Relaxed structures from a DFT study of interstitial H near the interface of amorphous Al2O3 on β-Ga2O3(-201)

They can include metastable forms and reference structures, such as a clean host or a free molecule. Learned potentials proposed many of the starting structures, and made any amorphous part.

A periodic cell (Al48Ga60HO162, charge +1), relaxed in r2SCAN:
271
Lattice="10.5862 0 0 0.3246 10.5813 0 0 0 25.3893" pbc="T T T"
Al 0.473 9.948 0.02
H 7.575 6.637 0.106
Ga 5.944 8.713 0.126
Ga 3.669 6.66 0.226
Ga 9.885 2.271 0.32
Ga 7.837 0.163 0.412
Ga 1.692 4.225 0.443
O 8.177 6.204 0.755
O 5.444 6.94 0.805
O 3.358 4.866 0.859
O 7.593 9.107 1.046
O 0.975 2.68 1.108
O 0.306 5.485 1.098
O 4.758 9.962 1.107
O 9.599 0.485 1.18
O 3.881 1.914 1.241
O 6.185 4.032 1.18
O 6.662 1.457 1.263
O 2.592 7.693 1.288
O 10.462 8.498 1.326
O 1.848 10.428 1.316
O 8.826 3.454 1.39
Ga 4.331 3.743 2.098
Ga 6.366 5.874 2.112
Ga 2.083 1.599 2.239
Ga 8.681 8.144 2.241
Ga 3.213 9.278 2.173
Ga 1.024 7.21 2.262
Ga 5.07 0.8 2.429
Ga 7.274 2.917 2.478
Ga 9.499 4.85 2.537
Ga 10.856 10.129 2.626
O 7.119 7.374 3.121
O 2.783 3.191 3.181
O 4.899 5.295 3.182
O 9.813 6.689 3.189
O 3.32 0.38 3.3
O 5.517 2.53 3.34
O 7.695 4.696 3.312
O 2.044 6.016 3.42
O 4.292 8.177 3.401
O 1.473 8.823 3.413
O 0.653 1.06 3.504
O 9.268 9.489 3.484
O 6.468 10.253 3.496
O 8.351 1.787 3.579
O 10.584 3.869 3.622
Ga 3.744 6.513 3.981
Ga 5.98 8.543 4.026
Ga 1.713 4.338 4.118
Ga 7.781 0.143 4.172
Ga 10.035 2.218 4.202
Ga 9.731 6.884 5.12
Ga 3.18 0.534 5.166
Ga 5.368 2.659 5.207
Ga 7.552 4.782 5.198
Ga 1.365 8.964 5.265
O 4.893 0.961 5.702
O 7.081 3.089 5.719
O 9.27 5.198 5.688
O 0.834 7.27 5.703
O 3.063 9.432 5.733
O 4.207 3.853 5.937
O 6.395 5.977 5.919
O 3.647 6.615 5.868
O 8.591 8.069 5.922
O 5.854 8.717 5.893
O 7.68 0.279 6.001
O 2.048 1.732 5.966
O 9.864 2.39 6.024
O 1.496 4.496 5.957
O 10.781 10.184 5.981
Ga 4.844 5.391 6.948
Ga 4.086 8.363 6.948
Ga 0.499 1.142 7.019
Ga 8.098 2.042 7.029
Ga 2.675 3.26 7.004
Ga 10.281 4.152 7.001
Ga 1.884 6.242 6.965
Ga 7.043 7.498 6.959
Ga 9.224 9.599 6.993
Ga 6.246 10.496 6.981
O 2.507 7.793 7.939
O 9.309 0.783 8.013
O 6.535 1.462 7.995
O 0.913 2.909 8.006
O 8.719 3.591 8.005
O 3.103 5.033 7.992
O 0.333 5.674 7.994
O 5.271 7.131 7.967
O 7.455 9.238 7.983
O 4.708 9.899 7.971
O 1.547 0.062 8.213
O 3.726 2.188 8.203
O 5.893 4.324 8.193
O 8.082 6.427 8.191
O 10.268 8.524 8.202
Ga 3.24 0.508 8.776
Ga 5.399 2.658 8.801
Ga 7.567 4.775 8.81
Ga 9.767 6.858 8.799
Ga 1.372 8.966 8.783
Ga 5.171 7.258 9.846
Ga 9.196 0.913 9.876
Ga 0.79 3.048 9.873
Ga 2.982 5.157 9.868
Ga 7.348 9.368 9.857
O 0.313 1.354 10.404
O 2.498 3.468 10.4
O 4.68 5.587 10.425
O 6.867 7.683 10.407
O 9.043 9.804 10.407
O 5.859 0 10.595
O 3.122 0.643 10.627
O 8.035 2.123 10.622
O 10.211 4.249 10.621
O 1.822 6.348 10.648
O 4 8.449 10.599
O 1.252 9.094 10.634
O 5.295 2.781 10.655
O 7.47 4.901 10.669
O 9.663 6.995 10.657
Ga 1.354 0.283 11.636
Ga 6.482 1.533 11.644
Ga 4.643 9.988 11.621
Ga 3.534 2.416 11.669
Ga 8.666 3.664 11.658
Ga 5.699 4.536 11.714
Ga 0.258 5.771 11.683
Ga 7.889 6.636 11.713
Ga 2.455 7.876 11.658
Ga 10.084 8.739 11.67
O 1.986 1.813 12.639
O 10.705 10.29 12.628
O 4.736 1.174 12.708
O 6.932 3.301 12.731
O 4.128 3.963 12.665
O 6.323 6.074 12.702
O 8.526 8.179 12.662
O 2.878 9.612 12.662
O 7.522 0.451 12.826
O 9.717 2.584 12.825
O 1.302 4.682 12.842
O 9.119 5.417 12.768
O 0.686 7.536 12.778
O 5.684 8.914 12.819
O 3.464 6.848 12.936
Ga 9.218 0.907 13.349
Ga 0.823 3.007 13.393
Ga 7.365 9.358 13.411
Ga 2.966 5.156 13.457
Ga 5.158 7.277 13.464
Al 2.799 9.733 14.434
Al 4.674 1.21 14.515
Al 6.889 3.381 14.531
Al 9.143 5.492 14.595
Al 0.57 7.64 14.595
O 4.458 10.151 14.937
O 6.303 1.758 14.994
O 1.302 0.246 15.143
O 8.548 3.87 15.073
O 0.195 5.971 15.109
O 9.09 0.984 15.185
O 0.744 2.919 15.22
O 5.669 4.53 15.203
O 2.174 8.233 15.152
O 2.884 5.05 15.265
O 8.018 6.677 15.31
O 5.337 7.375 15.308
O 7.268 9.492 15.25
O 3.532 2.309 15.351
O 9.994 8.754 15.39
Al 6.437 6.07 15.914
Al 1.865 1.717 16.007
Al 7.314 0.671 16.107
Al 4.069 3.897 16.093
Al 9.647 2.729 16.21
Al 5.569 9.054 16.161
Al 10.507 10.352 16.168
Al 1.363 5.152 16.44
Al 8.467 8.291 16.415
Al 2.354 8.305 16.958
O 5.656 0.127 17.064
O 0.117 1.371 17.124
O 7.98 2.246 17.073
O 10.48 4.174 17.181
O 8.731 10.195 17.229
O 1.514 6.779 17.341
O 6.755 8.073 17.329
O 3.961 9.045 17.261
O 2.652 4.168 17.43
O 6.936 5.239 17.385
O 1.048 9.448 17.45
O 2.618 1.034 17.546
O 5.099 3.509 17.663
O 9.316 7.186 17.697
Al 4.104 0.139 17.917
Al 6.978 3.399 18.084
Al 1.091 0.419 18.276
Al 8.216 5.935 18.35
Al 3.815 4.108 18.72
Al 0.333 7.415 18.672
Al 7.796 0.537 18.802
Al 10.221 4.097 18.912
O 8.468 4.25 18.988
Al 6.636 8.263 19.1
O 6.629 1.912 19.173
O 10.715 5.738 19.55
O 2.121 7.904 19.622
O 4.379 0.432 19.673
O 4.182 5.55 19.671
O 7.484 6.793 19.712
O 4.941 8.325 19.723
O 7.548 9.627 19.701
O 9.141 0.673 19.889
O 0.465 2.866 19.861
O 10.311 8.573 19.916
O 1.172 0.167 19.95
O 3.498 2.933 20.006
Al 3.619 7.167 20.115
Al 5.22 2.056 20.278
Al 1.945 3.059 20.813
Al 1.246 9.095 20.833
Al 9.064 9.592 20.84
Al 4.435 9.697 20.799
Al 10.532 1.264 20.883
O 5.826 3.711 20.985
Al 5.038 5.289 21.34
Al 0.341 5.813 21.293
Al 7.994 6.478 21.377
O 1.672 4.647 21.677
O 9.251 5.227 21.837
O 4.097 6.854 21.812
O 2.932 9.423 21.771
O 8.647 8.018 21.908
O 10.61 10.225 21.918
O 5.408 1.466 21.983
O 1.577 1.818 21.955
O 0.932 7.316 21.987
O 6.422 6.228 22.084
O 5.561 9.297 22.107
O 9.489 2.184 22.221
O 8.153 10.51 22.343
Al 6.167 0.065 22.747
Al 5.617 3.132 22.762
O 4.302 4.409 22.783
Al 5.496 7.619 22.83
Al 8.893 3.712 22.865
Al 9.282 0.628 23.198
Al 2.657 4.748 23.171
O 7.205 3.708 23.504
Al 8.653 8.307 23.641
Al 3.121 9.41 23.553
Al 1.75 1.713 23.671
Al 1.007 7.375 23.712
O 3.065 0.527 24.106
O 6.959 7.9 24.053
O 2.081 3.395 24.166
O 2.187 6.114 24.237
O 9.902 7.034 24.208
O 4.289 8.154 24.206
O 1.545 8.95 24.267
O 0.248 1.027 24.359
O 5.277 2.416 24.413
O 9.803 4.089 24.369
O 9.431 9.725 24.413
O 6.205 10.488 24.509
O 8.266 1.683 24.685
Al 4.491 0.976 25.147
Al 6.816 2.888 25.151
Al 9.624 5.611 25.206

A periodic cell (Al48Ga60HO162, charge +1), relaxed in r2SCAN:
271
Lattice="10.5862 0 0 0.3246 10.5813 0 0 0 25.3893" pbc="T T T"
Al 0.464 9.919 0.022
Ga 5.972 8.648 0.136
Ga 3.667 6.651 0.211
Ga 9.893 2.212 0.33
Ga 7.816 0.139 0.401
Ga 1.68 4.233 0.43
O 3.401 4.814 0.791
O 5.44 6.921 0.776
O 7.596 9.076 1.032
O 0.961 2.677 1.085
O 0.396 5.509 1.071
O 8.393 6.114 1.145
O 4.771 9.945 1.084
O 9.589 0.459 1.171
O 3.87 1.897 1.236
O 8.631 3.351 1.215
O 6.148 4.04 1.196
O 6.649 1.444 1.268
O 2.607 7.682 1.284
O 10.485 8.487 1.307
O 1.852 10.424 1.31
Ga 6.424 5.877 2.037
Ga 2.062 1.592 2.229
Ga 4.312 3.781 2.166
Ga 1.031 7.185 2.248
Ga 8.686 8.03 2.188
Ga 3.197 9.264 2.184
Ga 5.062 0.794 2.451
Ga 7.231 2.882 2.536
Ga 9.348 4.976 2.462
Ga 10.836 10.106 2.628
O 7.111 7.35 3.14
O 2.73 3.209 3.159
O 4.917 5.321 3.163
O 3.314 0.378 3.296
O 9.881 6.718 3.256
O 5.475 2.523 3.36
O 7.667 4.615 3.35
O 2.062 6.019 3.412
O 4.288 8.181 3.406
O 1.488 8.829 3.406
O 9.253 9.443 3.449
O 0.623 1.072 3.48
O 10.485 3.903 3.49
O 6.459 10.242 3.5
O 8.336 1.751 3.573
Ga 3.756 6.507 3.985
Ga 5.985 8.523 4.027
Ga 1.613 4.358 4.062
Ga 7.793 0.093 4.164
Ga 10.007 2.253 4.162
Ga 9.746 6.887 5.139
Ga 3.185 0.518 5.165
Ga 5.368 2.643 5.237
Ga 7.557 4.768 5.219
Ga 1.373 8.957 5.258
O 4.894 0.943 5.708
O 7.082 3.07 5.728
O 9.272 5.197 5.699
O 0.85 7.273 5.724
O 3.067 9.422 5.738
O 4.209 3.849 5.937
O 1.472 4.483 5.919
O 6.4 5.964 5.934
O 3.653 6.609 5.873
O 8.596 8.062 5.939
O 5.858 8.705 5.898
O 7.683 0.262 5.995
O 2.052 1.719 5.955
O 9.868 2.393 5.995
O 10.782 10.174 5.971
Ga 0.499 1.135 6.995
Ga 8.102 2.027 7.022
Ga 2.667 3.255 6.978
Ga 10.283 4.146 6.992
Ga 4.845 5.385 6.952
Ga 1.89 6.237 6.963
Ga 7.047 7.489 6.965
Ga 4.091 8.354 6.954
Ga 9.228 9.59 6.994
Ga 6.252 10.479 6.983
O 9.314 0.78 8.003
O 6.536 1.45 7.994
O 0.914 2.903 7.992
O 8.722 3.578 8.001
O 3.094 5.023 7.981
O 0.34 5.665 7.994
O 5.274 7.123 7.974
O 2.518 7.783 7.953
O 7.457 9.23 7.99
O 4.71 9.892 7.976
O 1.544 0.06 8.205
O 3.723 2.186 8.193
O 5.893 4.315 8.196
O 8.087 6.418 8.2
O 10.272 8.519 8.207
Ga 3.237 0.507 8.767
Ga 5.397 2.647 8.796
Ga 7.571 4.763 8.809
Ga 9.773 6.85 8.799
Ga 1.378 8.962 8.78
Ga 5.173 7.254 9.849
Ga 9.198 0.912 9.868
Ga 0.791 3.046 9.859
Ga 2.979 5.154 9.859
Ga 7.35 9.364 9.86
O 0.313 1.355 10.399
O 2.497 3.466 10.395
O 4.676 5.582 10.422
O 6.868 7.68 10.413
O 9.045 9.805 10.407
O 3.123 0.641 10.622
O 8.037 2.119 10.62
O 10.213 4.245 10.618
O 1.824 6.345 10.648
O 4.003 8.445 10.605
O 1.256 9.094 10.633
O 6.186 10.578 10.599
O 5.294 2.775 10.652
O 7.47 4.896 10.67
O 9.666 6.992 10.658
Ga 1.355 0.282 11.63
Ga 6.483 1.531 11.642
Ga 4.643 9.986 11.62
Ga 3.534 2.413 11.663
Ga 8.668 3.66 11.654
Ga 5.699 4.533 11.71
Ga 0.26 5.768 11.681
Ga 7.891 6.633 11.714
Ga 2.457 7.874 11.657
Ga 10.086 8.738 11.668
O 1.988 1.812 12.636
O 10.708 10.29 12.628
O 4.737 1.174 12.708
O 6.932 3.299 12.73
O 4.129 3.959 12.663
O 6.323 6.071 12.702
O 8.528 8.178 12.662
O 2.881 9.613 12.662
O 7.522 0.451 12.829
O 9.716 2.585 12.826
O 1.302 4.681 12.843
O 9.12 5.415 12.77
O 0.689 7.537 12.777
O 5.683 8.914 12.824
O 3.464 6.847 12.938
Ga 9.22 0.907 13.347
Ga 0.824 3.005 13.39
Ga 7.366 9.357 13.41
Ga 2.968 5.154 13.455
Ga 5.159 7.276 13.464
Al 2.802 9.736 14.432
Al 4.676 1.214 14.513
Al 6.89 3.383 14.529
Al 9.145 5.492 14.596
Al 0.572 7.642 14.593
O 4.46 10.155 14.941
O 6.305 1.762 14.999
O 1.306 0.247 15.146
O 8.547 3.87 15.081
O 0.197 5.974 15.111
O 9.091 0.989 15.185
O 0.746 2.918 15.217
O 5.671 4.532 15.205
O 2.178 8.236 15.151
O 2.885 5.049 15.264
O 8.02 6.678 15.312
O 5.337 7.378 15.31
O 7.268 9.497 15.251
O 3.534 2.311 15.354
O 9.997 8.756 15.388
Al 6.438 6.074 15.915
Al 1.867 1.718 16.006
Al 7.317 0.67 16.105
Al 4.072 3.899 16.093
Al 9.652 2.728 16.21
Al 5.568 9.059 16.163
Al 10.508 10.354 16.167
Al 1.368 5.159 16.44
Al 8.47 8.297 16.415
Al 2.356 8.313 16.954
O 5.662 0.133 17.074
O 0.119 1.374 17.122
O 7.984 2.236 17.091
O 10.488 4.176 17.18
O 8.738 10.195 17.225
O 1.52 6.786 17.34
O 6.757 8.08 17.33
O 3.961 9.058 17.266
O 2.659 4.177 17.435
O 6.935 5.245 17.389
O 1.048 9.451 17.451
O 2.619 1.043 17.553
O 5.105 3.511 17.665
O 9.319 7.192 17.698
Al 4.11 0.154 17.926
Al 6.983 3.408 18.088
Al 1.09 0.423 18.276
Al 8.214 5.946 18.352
Al 3.826 4.12 18.719
Al 0.336 7.426 18.671
Al 7.806 0.559 18.793
Al 10.228 4.106 18.909
O 8.475 4.261 18.985
Al 6.639 8.281 19.098
O 6.634 1.931 19.194
O 10.725 5.745 19.548
O 2.115 7.911 19.624
O 4.384 0.461 19.692
O 4.193 5.566 19.664
O 7.481 6.807 19.714
O 4.937 8.347 19.717
O 7.553 9.646 19.693
O 1.181 0.174 19.95
O 9.153 0.691 19.878
O 0.478 2.877 19.86
O 10.309 8.582 19.915
O 3.525 2.959 20.027
Al 3.618 7.181 20.1
Al 5.232 2.078 20.298
Al 1.956 3.062 20.812
Al 1.238 9.105 20.837
Al 9.063 9.608 20.839
Al 4.406 9.712 20.79
Al 10.538 1.274 20.884
O 5.862 3.761 20.982
Al 5.048 5.331 21.334
Al 0.349 5.819 21.29
Al 8.002 6.497 21.378
O 1.691 4.654 21.672
O 9.257 5.238 21.83
O 4.1 6.872 21.799
O 2.914 9.426 21.768
O 8.652 8.031 21.913
O 10.613 10.24 21.912
O 5.446 1.543 22.044
O 1.594 1.82 21.952
O 0.921 7.316 21.998
O 6.428 6.254 22.091
O 5.532 9.35 22.096
O 9.512 2.207 22.232
O 8.157 10.538 22.305
Al 6.181 0.081 22.739
Al 5.709 3.209 22.73
O 4.346 4.432 22.813
Al 5.493 7.662 22.82
Al 8.944 3.742 22.885
Al 9.275 0.632 23.198
Al 2.673 4.759 23.162
Al 3.108 9.401 23.549
O 7.245 3.699 23.557
Al 1.757 1.706 23.669
Al 0.985 7.365 23.726
Al 8.637 8.297 23.655
O 6.918 8.009 23.99
O 3.078 0.521 24.106
O 2.129 3.385 24.157
O 2.201 6.12 24.22
O 9.871 7.043 24.232
O 4.28 8.162 24.194
O 1.538 8.941 24.265
O 0.259 1.017 24.356
O 9.816 4.153 24.388
O 9.427 9.717 24.397
O 5.904 0.016 24.495
O 5.228 2.55 24.522
O 8.275 1.626 24.642
H 4.665 3.247 24.904
Al 4.471 0.868 25.218
Al 7.052 2.949 25.287
Al 9.601 5.659 25.28

A periodic cell (Al48Ga60HO162, net moment 1 μB), relaxed in r2SCAN:
271
Lattice="10.5862 0 0 0.3246 10.5813 0 0 0 25.3893" pbc="T T T"
Al 0.461 9.933 0.029
Ga 5.97 8.705 0.117
Ga 3.695 6.631 0.188
Ga 7.835 0.145 0.425
Ga 9.879 2.253 0.35
Ga 1.683 4.229 0.45
O 3.354 4.848 0.871
O 5.46 6.978 0.854
O 7.608 9.079 1.04
O 0.985 2.663 1.094
O 0.392 5.51 1.078
O 4.767 9.958 1.107
O 9.597 0.465 1.181
O 3.883 1.911 1.246
O 6.209 4.02 1.165
O 8.388 6.133 1.171
O 6.653 1.433 1.267
O 2.628 7.673 1.272
O 10.495 8.486 1.31
O 1.854 10.42 1.314
O 8.82 3.384 1.418
Ga 4.339 3.754 2.105
Ga 6.481 5.868 2.058
Ga 2.083 1.593 2.237
Ga 1.055 7.177 2.24
Ga 8.697 8.021 2.186
Ga 3.221 9.26 2.159
Ga 5.072 0.787 2.424
Ga 7.277 2.89 2.484
Ga 9.398 4.942 2.482
Ga 10.852 10.102 2.63
O 4.951 5.299 3.147
O 2.771 3.192 3.187
O 7.136 7.358 3.174
O 3.322 0.376 3.301
O 5.512 2.521 3.339
O 9.905 6.711 3.261
O 7.674 4.636 3.363
O 2.08 6.023 3.433
O 4.296 8.181 3.419
O 1.501 8.82 3.405
O 0.635 1.065 3.493
O 9.268 9.441 3.457
O 6.463 10.25 3.512
O 8.334 1.758 3.601
O 10.531 3.921 3.575
Ga 3.791 6.49 3.962
Ga 5.993 8.532 4.022
Ga 1.669 4.35 4.08
Ga 7.803 0.094 4.16
Ga 10.018 2.255 4.154
Ga 9.761 6.882 5.133
Ga 3.198 0.521 5.157
Ga 5.383 2.647 5.199
Ga 7.567 4.768 5.216
Ga 1.389 8.951 5.248
O 4.901 0.956 5.719
O 9.274 5.205 5.729
O 0.857 7.276 5.743
O 7.083 3.079 5.752
O 3.075 9.43 5.752
O 4.229 3.841 5.944
O 1.5 4.486 5.942
O 6.415 5.962 5.948
O 3.673 6.604 5.869
O 5.869 8.708 5.903
O 7.694 0.256 5.999
O 2.068 1.715 5.968
O 9.879 2.387 6.001
O 8.614 8.055 5.951
O 10.8 10.164 5.982
Ga 4.859 5.381 6.948
Ga 4.106 8.35 6.944
Ga 0.511 1.132 6.99
Ga 8.114 2.025 7.016
Ga 2.687 3.251 6.981
Ga 10.297 4.142 6.99
Ga 1.907 6.232 6.96
Ga 7.06 7.488 6.964
Ga 9.241 9.587 6.99
Ga 6.262 10.481 6.976
O 9.324 0.775 8.006
O 6.554 1.442 8.007
O 0.925 2.899 7.998
O 8.739 3.57 8.015
O 3.114 5.022 7.99
O 0.357 5.658 8.009
O 5.285 7.123 7.978
O 2.535 7.777 7.96
O 7.467 9.228 7.993
O 4.723 9.889 7.983
O 1.55 0.062 8.218
O 3.732 2.188 8.21
O 5.901 4.318 8.211
O 8.093 6.421 8.216
O 10.279 8.521 8.22
Ga 3.248 0.504 8.765
Ga 5.412 2.644 8.793
Ga 7.584 4.76 8.806
Ga 9.786 6.847 8.795
Ga 1.39 8.958 8.775
Ga 5.176 7.255 9.845
Ga 9.201 0.912 9.863
Ga 0.793 3.046 9.857
Ga 2.985 5.154 9.859
Ga 7.353 9.365 9.856
O 0.312 1.358 10.408
O 2.496 3.47 10.404
O 4.678 5.588 10.434
O 6.868 7.685 10.422
O 9.044 9.808 10.415
O 3.126 0.64 10.624
O 8.041 2.116 10.627
O 10.218 4.242 10.626
O 4.008 8.443 10.611
O 1.26 9.092 10.633
O 6.189 10.576 10.605
O 5.299 2.774 10.655
O 7.475 4.895 10.672
O 1.83 6.343 10.657
O 9.671 6.992 10.66
Ga 1.358 0.281 11.628
Ga 6.486 1.53 11.644
Ga 4.646 9.986 11.622
Ga 3.536 2.412 11.661
Ga 8.671 3.659 11.656
Ga 5.703 4.531 11.708
Ga 0.263 5.767 11.683
Ga 7.894 6.633 11.71
Ga 2.459 7.875 11.659
Ga 10.089 8.737 11.664
O 1.99 1.81 12.639
O 10.71 10.287 12.63
O 4.736 1.172 12.71
O 6.933 3.298 12.734
O 4.132 3.958 12.666
O 6.327 6.069 12.706
O 8.531 8.176 12.666
O 2.879 9.612 12.665
O 7.523 0.449 12.834
O 9.717 2.583 12.831
O 1.302 4.682 12.849
O 9.122 5.417 12.77
O 0.688 7.537 12.781
O 5.685 8.914 12.829
O 3.465 6.848 12.944
Ga 9.221 0.903 13.348
Ga 0.825 3.004 13.391
Ga 7.369 9.354 13.414
Ga 2.97 5.154 13.456
Ga 5.162 7.274 13.463
Al 2.793 9.735 14.435
Al 4.669 1.211 14.514
Al 6.888 3.382 14.532
Al 9.14 5.497 14.594
Al 0.564 7.644 14.596
O 4.451 10.153 14.937
O 6.297 1.76 14.994
O 1.297 0.251 15.143
O 8.546 3.875 15.071
O 0.19 5.975 15.112
O 9.086 0.984 15.185
O 0.741 2.922 15.22
O 5.668 4.531 15.206
O 2.166 8.238 15.156
O 2.883 5.052 15.264
O 8.014 6.68 15.312
O 5.335 7.375 15.31
O 7.265 9.493 15.254
O 3.527 2.31 15.352
O 9.988 8.757 15.395
Al 6.434 6.072 15.919
Al 1.858 1.72 16.01
Al 7.307 0.677 16.112
Al 4.065 3.898 16.095
Al 9.641 2.736 16.211
Al 5.562 9.056 16.162
Al 10.502 10.357 16.171
Al 1.359 5.157 16.443
Al 8.46 8.296 16.424
Al 2.341 8.311 16.962
O 5.644 0.131 17.057
O 0.109 1.378 17.123
O 7.972 2.259 17.061
O 10.476 4.178 17.184
O 8.723 10.203 17.234
O 1.505 6.783 17.344
O 6.747 8.08 17.336
O 3.95 9.049 17.257
O 2.646 4.169 17.427
O 6.93 5.247 17.392
O 2.606 1.038 17.547
O 1.04 9.459 17.452
O 5.093 3.513 17.662
O 9.309 7.191 17.702
Al 4.093 0.141 17.915
Al 6.973 3.401 18.088
Al 1.078 0.429 18.287
Al 8.21 5.939 18.362
Al 3.807 4.108 18.721
Al 0.325 7.419 18.689
Al 7.791 0.531 18.816
Al 10.215 4.099 18.917
O 8.461 4.249 18.985
Al 6.621 8.264 19.111
O 6.62 1.905 19.163
O 10.698 5.743 19.555
O 2.098 7.899 19.629
O 4.367 0.432 19.666
O 4.168 5.553 19.662
O 7.478 6.8 19.721
O 4.917 8.326 19.716
O 7.539 9.627 19.706
O 9.138 0.684 19.891
O 0.462 2.867 19.857
O 10.294 8.581 19.923
O 1.163 0.169 19.957
O 3.485 2.93 19.998
Al 3.6 7.166 20.122
Al 5.213 2.055 20.275
Al 1.938 3.063 20.82
Al 4.412 9.702 20.797
Al 10.523 1.271 20.902
Al 1.226 9.1 20.851
Al 9.05 9.6 20.867
O 5.821 3.708 20.965
Al 5.026 5.283 21.333
Al 0.319 5.819 21.304
Al 7.979 6.491 21.395
O 1.653 4.654 21.668
O 9.234 5.235 21.839
O 4.074 6.844 21.812
O 2.912 9.424 21.771
O 8.636 8.028 21.929
O 10.597 10.236 21.923
O 5.392 1.461 21.975
O 1.568 1.821 21.959
O 0.897 7.322 22.003
O 6.399 6.23 22.074
O 5.547 9.3 22.082
O 9.491 2.207 22.239
O 8.141 10.545 22.321
Al 6.156 0.056 22.745
O 4.264 4.366 22.732
Al 5.606 3.119 22.758
Al 5.468 7.627 22.84
Al 8.887 3.733 22.898
Al 9.258 0.642 23.216
Al 2.638 4.756 23.167
O 7.187 3.698 23.493
Al 3.095 9.421 23.562
Al 1.732 1.722 23.682
Al 0.972 7.367 23.736
Al 8.62 8.285 23.679
O 6.912 7.95 24.003
O 3.049 0.539 24.108
O 2.054 3.407 24.159
O 2.176 6.121 24.217
O 9.859 7.036 24.246
O 4.272 8.199 24.201
O 1.519 8.95 24.262
O 0.234 1.024 24.362
O 5.267 2.419 24.412
O 9.747 4.141 24.413
O 9.409 9.723 24.406
O 6.197 10.5 24.503
H 5.096 5.79 24.577
O 8.258 1.67 24.684
Al 4.485 0.974 25.15
Al 6.818 2.877 25.151
Al 9.578 5.652 25.302
